Relaxed structures: GdO2

The crystal structure of GdO2 was changed from C2/m to fluorite or rutile. The composition was held, and the atoms and the lattice relaxed within each structure's symmetry.

GdO2 (C2/m), spin-polarized, relaxed in PBEsol (our DFT code):
{"group": "C2/m", "cell": {"a": 6.545, "b": 3.877, "c": 6.277, "beta": 97.7}, "sites": [["Gd", "4i", 0.196, 0, 0.2301], ["O", "4i", 0.082, 0.5, 0.4298], ["O", "4i", 0.1511, 0, 0.8574]]}

GdO2 (C2/m), spin-polarized, relaxed in PBEsol+U (VASP):
{"group": "C2/m", "cell": {"a": 6.577, "b": 3.889, "c": 6.283, "beta": 97.6}, "sites": [["Gd", "4i", 0.1952, 0, 0.2304], ["O", "4i", 0.0829, 0.5, 0.43], ["O", "4i", 0.1511, 0, 0.8566]]}

GdO2 (C2/m), spin-polarized, relaxed in r2SCAN (our DFT code):
{"group": "C2/m", "cell": {"a": 6.586, "b": 3.901, "c": 6.342, "beta": 97.89}, "sites": [["Gd", "4i", 0.1968, 0, 0.2301], ["O", "4i", 0.0817, 0.5, 0.4302], ["O", "4i", 0.1508, 0, 0.8576]]}

GdO2 (C2/m), spin-polarized, relaxed in HISS (our DFT code):
{"group": "C2/m", "cell": {"a": 6.638, "b": 3.854, "c": 6.332, "beta": 97.56}, "sites": [["Gd", "4i", 0.1938, 0, 0.23], ["O", "4i", 0.0812, 0.5, 0.4355], ["O", "4i", 0.1496, 0, 0.8578]]}

GdO2 (C2/m), spin-polarized, relaxed in HSE06 (our DFT code):
{"group": "C2/m", "cell": {"a": 6.643, "b": 3.87, "c": 6.345, "beta": 97.58}, "sites": [["Gd", "4i", 0.194, 0, 0.2295], ["O", "4i", 0.0824, 0.5, 0.435], ["O", "4i", 0.1498, 0, 0.8578]]}

GdO2 (Fm-3m), spin-polarized, relaxed in PBEsol (our DFT code):
{"group": "Fm-3m", "cell": {"a": 5.382}, "sites": [["Gd", "4a", 0, 0, 0], ["O", "8c", 0.25, 0.25, 0.25]]}

GdO2 (Fm-3m), spin-polarized, relaxed in PBEsol+U (VASP):
{"group": "Fm-3m", "cell": {"a": 5.451}, "sites": [["Gd", "4a", 0, 0, 0], ["O", "8c", 0.25, 0.25, 0.25]]}

GdO2 (Fm-3m), spin-polarized, relaxed in r2SCAN (our DFT code):
{"group": "Fm-3m", "cell": {"a": 5.448}, "sites": [["Gd", "4a", 0, 0, 0], ["O", "8c", 0.25, 0.25, 0.25]]}

GdO2 (Fm-3m), spin-polarized, relaxed in HISS (our DFT code):
{"group": "Fm-3m", "cell": {"a": 5.463}, "sites": [["Gd", "4a", 0, 0, 0], ["O", "8c", 0.25, 0.25, 0.25]]}

GdO2 (Fm-3m), spin-polarized, relaxed in HSE06 (our DFT code):
{"group": "Fm-3m", "cell": {"a": 5.474}, "sites": [["Gd", "4a", 0, 0, 0], ["O", "8c", 0.25, 0.25, 0.25]]}

GdO2 (P42/mnm), spin-polarized, relaxed in PBEsol (our DFT code):
{"group": "P4_2/mnm", "cell": {"a": 5.054, "c": 3.561}, "sites": [["Gd", "2a", 0, 0, 0], ["O", "4f", 0.1896, 0.8104, 0.5]]}

GdO2 (P42/mnm), spin-polarized, relaxed in PBEsol+U (VASP):
{"group": "P4_2/mnm", "cell": {"a": 5.161, "c": 3.615}, "sites": [["Gd", "2a", 0, 0, 0], ["O", "4f", 0.191, 0.809, 0.5]]}

GdO2 (P42/mnm), spin-polarized, relaxed in r2SCAN (our DFT code):
{"group": "P4_2/mnm", "cell": {"a": 5.131, "c": 3.608}, "sites": [["Gd", "2a", 0, 0, 0], ["O", "4f", 0.191, 0.809, 0.5]]}
